Relaxed structures: F-43m CdSe(110) on P42/mnm MgF2(101)

4 cells of CdSe(110) on 4 of MgF2(101), with [1-1-2] along [1-1-1]; the film is strained by −0.1% and −4.5% in the plane and +2.6% along its normal. The learned potential PET-MAD placed the film on the substrate, for up to three pairs of terminations. DFT then relaxed up to 6 Å on each side of the interface, with the rest of the substrate held and the rest of the film rigid, and the same atoms of each slab alone.

The interface (44 Cd, 128 F, 64 Mg and 44 Se atoms), relaxed in r2SCAN+rVV10:
280
Lattice="4.5863 5.495 0 -9.1727 10.99 0 0 0 57.6" pbc="T T F"
F 0.908 2.258 7.016
F -3.205 5.004 7.014
F 1.381 5.004 7.014
F -3.678 7.753 7.016
F 0.908 7.753 7.016
F -7.792 10.499 7.014
F -3.205 10.499 7.014
F -3.678 13.248 7.016
Mg 0.13 0.723 7.803
Mg -2.424 3.471 7.802
Mg 2.162 3.471 7.802
Mg -4.457 6.218 7.803
Mg 0.13 6.218 7.803
Mg -7.01 8.966 7.802
Mg -2.424 8.966 7.802
Mg -4.457 11.713 7.803
F -1.399 1.837 8.469
F -0.896 4.584 8.471
F 3.69 4.585 8.471
F -5.986 7.332 8.469
F -1.399 7.332 8.469
F -5.483 10.079 8.471
F -0.896 10.079 8.471
F -5.986 12.827 8.469
F 1.39 3.345 9.593
F -3.684 6.093 9.593
F 0.902 6.093 9.593
F -3.196 8.84 9.593
F 1.39 8.84 9.593
F -8.271 11.588 9.593
F -3.684 11.588 9.593
F -3.196 14.335 9.593
Mg -0.021 4.497 10.303
Mg -2.273 7.245 10.303
Mg 2.314 7.245 10.303
Mg -4.607 9.992 10.303
Mg -0.021 9.992 10.303
Mg -6.859 12.74 10.303
Mg -2.273 12.74 10.303
Mg -4.607 15.487 10.303
F -0.897 2.903 11.068
F -1.395 5.651 11.068
F 3.191 5.651 11.068
F -5.484 8.398 11.068
F -0.897 8.398 11.068
F -5.982 11.146 11.068
F -1.395 11.146 11.068
F -5.484 13.893 11.068
F 1.388 1.682 12.078
F -3.681 4.429 12.078
F 0.905 4.429 12.078
F -3.198 7.177 12.078
F 1.388 7.177 12.078
F -8.268 9.924 12.078
F -3.681 9.924 12.078
F -3.198 12.672 12.078
Mg 0 2.84 12.843
Mg -2.293 5.588 12.843
Mg 2.293 5.588 12.843
Mg -4.586 8.335 12.843
Mg 0 8.335 12.843
Mg -6.879 11.083 12.843
Mg -2.293 11.083 12.843
Mg -4.586 13.831 12.843
F -0.905 1.252 13.608
F -1.388 3.999 13.608
F 3.198 3.999 13.608
F -5.491 6.747 13.608
F -0.905 6.747 13.608
F -5.975 9.494 13.608
F -1.388 9.494 13.608
F -5.491 12.242 13.608
F 0.905 2.762 14.605
F -3.198 5.51 14.605
F 1.388 5.51 14.605
F -3.681 8.257 14.605
F 0.905 8.257 14.605
F -7.784 11.005 14.605
F -3.198 11.005 14.605
F -3.681 13.752 14.605
Mg 0 1.173 15.369
Mg -2.293 3.921 15.369
Mg 2.293 3.921 15.369
Mg -4.586 6.668 15.369
Mg 0 6.668 15.369
Mg -6.879 9.416 15.369
Mg -2.293 9.416 15.369
Mg -4.586 12.163 15.369
F -1.388 2.332 16.134
F -0.905 5.08 16.134
F 3.681 5.08 16.134
F -5.975 7.827 16.134
F -1.388 7.827 16.134
F -5.491 10.575 16.134
F -0.905 10.575 16.134
F -5.975 13.322 16.134
F 0.905 1.095 17.131
F -3.198 3.843 17.131
F 1.388 3.842 17.131
F -3.681 6.59 17.131
F 0.905 6.59 17.131
F -7.784 9.338 17.131
F -3.198 9.338 17.131
F -3.682 12.085 17.131
Mg 0 5.001 17.895
Mg -2.293 7.749 17.895
Mg 2.293 7.749 17.895
Mg -4.586 10.496 17.895
Mg 0 10.496 17.895
Mg -6.879 13.244 17.895
Mg -2.293 13.244 17.895
Mg -4.586 15.991 17.895
F -0.905 3.413 18.66
F -1.388 6.16 18.66
F 3.198 6.16 18.66
F -5.491 8.908 18.66
F -0.905 8.907 18.66
F -5.975 11.655 18.66
F -1.388 11.655 18.66
F -5.491 14.403 18.66
F 1.388 2.175 19.657
F -3.682 4.923 19.657
F 0.905 4.923 19.657
F -3.198 7.67 19.657
F 1.388 7.67 19.657
F -8.268 10.418 19.657
F -3.682 10.418 19.657
F -3.198 13.165 19.657
Mg 0 3.334 20.422
Mg -2.293 6.082 20.422
Mg 2.293 6.082 20.422
Mg -4.586 8.829 20.422
Mg 0 8.829 20.422
Mg -6.879 11.577 20.422
Mg -2.293 11.577 20.422
Mg -4.586 14.324 20.422
F -1.394 4.481 21.145
F -0.88 1.717 21.17
F 3.172 4.466 21.212
F -0.89 7.223 21.172
F -5.491 7.252 21.192
F -5.988 9.982 21.215
F -1.392 9.994 21.174
F -5.482 12.736 21.217
F 0.883 3.235 22.214
F -3.19 6.02 22.177
F 1.404 6.005 22.209
F 0.896 8.744 22.176
F -3.69 8.813 22.188
F -7.768 11.502 22.209
F -3.185 11.535 22.204
F -3.69 14.28 22.226
Mg -2.267 4.392 22.893
Mg -4.564 7.223 22.941
Mg -2.276 9.943 22.945
Mg -0.006 1.613 22.969
Mg 2.229 4.393 23.021
Mg -0.005 7.137 22.961
Mg -6.905 9.936 23.028
Mg -4.558 12.697 22.996
F -1.441 2.735 23.622
F -1.398 8.336 23.626
F -0.877 5.517 23.658
F 3.679 5.497 23.724
F -5.461 11.088 23.726
F -0.877 11.117 23.663
F -5.961 8.375 23.764
F -5.978 13.803 23.803
F -3.102 4.366 24.633
F -3.668 7.215 24.683
F 0.871 1.501 24.775
F 1.304 4.271 24.835
F 0.752 7.069 24.8
F -3.062 9.904 24.81
F -3.57 12.585 24.794
F -7.81 9.831 24.913
Mg -4.477 5.502 25.339
Mg 2.29 8.132 25.378
Mg -4.55 10.988 25.447
Mg -2.099 8.289 25.463
Mg -0.259 5.407 25.573
Mg 4.378 5.431 25.574
Mg -6.709 8.243 25.599
Mg -6.888 13.615 25.551
F -0.504 9.306 26.021
F -1.697 6.599 26.138
F -1.112 3.825 26.216
F 2.988 6.574 26.17
F -5.386 9.524 26.321
F -5.81 12.153 26.297
F -1.081 12.192 26.278
F -5.774 14.948 26.489
Se 0.879 1.729 28.047
Se -3.105 13.928 28.183
Se 0.267 5.825 28.251
Se -2.126 9.691 28.325
Cd -6.556 10.795 28.35
Cd 2.11 3.994 28.547
Cd 0.019 8.362 28.694
Cd -1.28 12.143 28.665
Cd -1.508 5.466 30.131
Cd -0.496 1.478 30.261
Se -3.854 6.841 30.337
Se -2.581 3.099 30.403
Se -5.081 11.161 30.502
Cd -4.021 13.553 30.628
Se 3.365 4.474 30.723
Cd -3.185 9.363 30.67
Se 0.754 1.701 32.629
Se -0.415 5.779 32.581
Cd 0.634 8.185 32.631
Cd 1.638 4.17 32.697
Cd -5.108 6.666 32.658
Se -1.517 9.739 32.657
Cd -6.458 10.964 32.74
Se -2.518 13.899 32.727
Cd -0.585 1.315 34.876
Se 3.104 4.346 34.876
Cd -1.732 5.436 34.876
Se -3.775 7.093 34.876
Se 1.958 8.467 34.876
Cd -2.879 9.557 34.876
Se -4.922 11.215 34.876
Cd -4.025 13.679 34.876
Se 0.811 1.599 37.093
Cd 1.708 4.062 37.094
Se -0.335 5.72 37.093
Cd -5.172 6.81 37.094
Cd 0.561 8.184 37.094
Se -1.482 9.841 37.093
Cd -6.318 10.931 37.094
Se -2.629 13.962 37.093
Cd -0.585 1.315 39.311
Se 3.104 4.346 39.311
Cd -1.732 5.436 39.311
Se -3.775 7.093 39.311
Se 1.958 8.467 39.311
Cd -2.879 9.557 39.311
Se -4.922 11.215 39.311
Cd -4.025 13.679 39.311
Se 0.811 1.599 41.529
Cd 1.708 4.062 41.529
Se -0.335 5.72 41.529
Cd -5.172 6.81 41.529
Cd 0.561 8.184 41.529
Se -1.482 9.841 41.529
Cd -6.318 10.931 41.529
Se -2.629 13.962 41.529
Cd -0.585 1.315 43.746
Se 3.104 4.346 43.746
Cd -1.732 5.436 43.746
Se -3.775 7.093 43.746
Se 1.958 8.467 43.746
Cd -2.879 9.557 43.746
Se -4.922 11.215 43.746
Cd -4.025 13.679 43.746
Cd 1.66 4.062 45.909
Cd -5.22 6.81 45.909
Cd 0.513 8.184 45.909
Cd -6.366 10.931 45.909
Se 0.763 1.594 45.999
Se -0.383 5.716 45.999
Se -1.53 9.837 45.999
Se -2.676 13.958 45.999
Se 3.103 4.336 48.102
Se -3.776 7.083 48.102
Se 1.957 8.457 48.102
Se -4.923 11.204 48.102
Cd -0.579 1.3 48.3
Cd -1.726 5.422 48.3
Cd -2.873 9.543 48.3
Cd -4.019 13.664 48.3
Cd 1.239 3.978 49.85
Cd 0.092 8.1 49.85
Cd -6.787 10.847 49.85
Cd -1.054 12.221 49.85
Se 0.636 1.584 50.597
Se -0.511 5.705 50.597
Se -1.657 9.827 50.597
Se -2.804 13.948 50.597

The strained slab of F-43m CdSe(110) alone (44 Cd and 44 Se atoms), relaxed in r2SCAN+rVV10:
88
Lattice="4.5863 5.495 0 -9.1727 10.99 0 0 0 35.84" pbc="T T F"
Se 0.637 1.583 6.632
Se -0.51 5.704 6.632
Se -1.657 9.825 6.632
Se -2.803 13.947 6.632
Cd 1.241 3.978 7.375
Cd 0.094 8.099 7.375
Cd -6.785 10.847 7.375
Cd -1.052 12.22 7.375
Cd -0.577 1.303 8.933
Cd -1.723 5.425 8.933
Cd -2.87 9.546 8.933
Cd -4.017 13.667 8.933
Se 3.103 4.338 9.126
Se -3.776 7.085 9.126
Se 1.957 8.459 9.126
Se -4.923 11.207 9.126
Se 0.765 1.591 11.232
Se -0.382 5.713 11.232
Se -1.528 9.834 11.232
Se -2.675 13.955 11.232
Cd 1.664 4.057 11.321
Cd -5.216 6.805 11.321
Cd 0.517 8.178 11.321
Cd -6.362 10.926 11.321
Cd -0.584 1.309 13.486
Se 3.105 4.341 13.486
Cd -1.731 5.431 13.486
Se -3.774 7.088 13.486
Se 1.959 8.462 13.486
Cd -2.878 9.552 13.486
Se -4.921 11.209 13.486
Cd -4.024 13.673 13.486
Se 0.812 1.593 15.704
Cd 1.709 4.057 15.704
Se -0.334 5.714 15.704
Cd -5.171 6.804 15.704
Cd 0.562 8.178 15.704
Se -1.481 9.836 15.704
Cd -6.317 10.926 15.704
Se -2.628 13.957 15.704
Cd -0.584 1.309 17.922
Se 3.105 4.341 17.921
Cd -1.731 5.431 17.922
Se -3.774 7.088 17.921
Se 1.959 8.462 17.921
Cd -2.878 9.552 17.922
Se -4.921 11.209 17.921
Cd -4.024 13.673 17.922
Se 0.812 1.593 20.139
Cd 1.709 4.057 20.139
Se -0.334 5.714 20.139
Cd -5.171 6.804 20.139
Cd 0.562 8.178 20.139
Se -1.481 9.836 20.139
Cd -6.317 10.926 20.139
Se -2.628 13.957 20.139
Cd -0.584 1.309 22.357
Se 3.105 4.341 22.357
Cd -1.731 5.431 22.357
Se -3.774 7.088 22.357
Se 1.959 8.462 22.357
Cd -2.878 9.552 22.357
Se -4.921 11.209 22.357
Cd -4.024 13.673 22.357
Cd 1.661 4.057 24.52
Cd -5.219 6.805 24.52
Cd 0.514 8.178 24.52
Cd -6.365 10.926 24.52
Se 0.764 1.589 24.61
Se -0.382 5.71 24.61
Se -1.529 9.832 24.61
Se -2.675 13.953 24.61
Se 3.104 4.33 26.713
Se -3.775 7.078 26.713
Se 1.958 8.451 26.713
Se -4.922 11.199 26.713
Cd -0.578 1.295 26.91
Cd -1.725 5.416 26.91
Cd -2.872 9.537 26.91
Cd -4.018 13.659 26.91
Cd 1.24 3.973 28.461
Cd 0.093 8.094 28.461
Cd -6.786 10.842 28.461
Cd -1.053 12.215 28.461
Se 0.637 1.579 29.208
Se -0.51 5.7 29.208
Se -1.656 9.821 29.208
Se -2.803 13.943 29.208
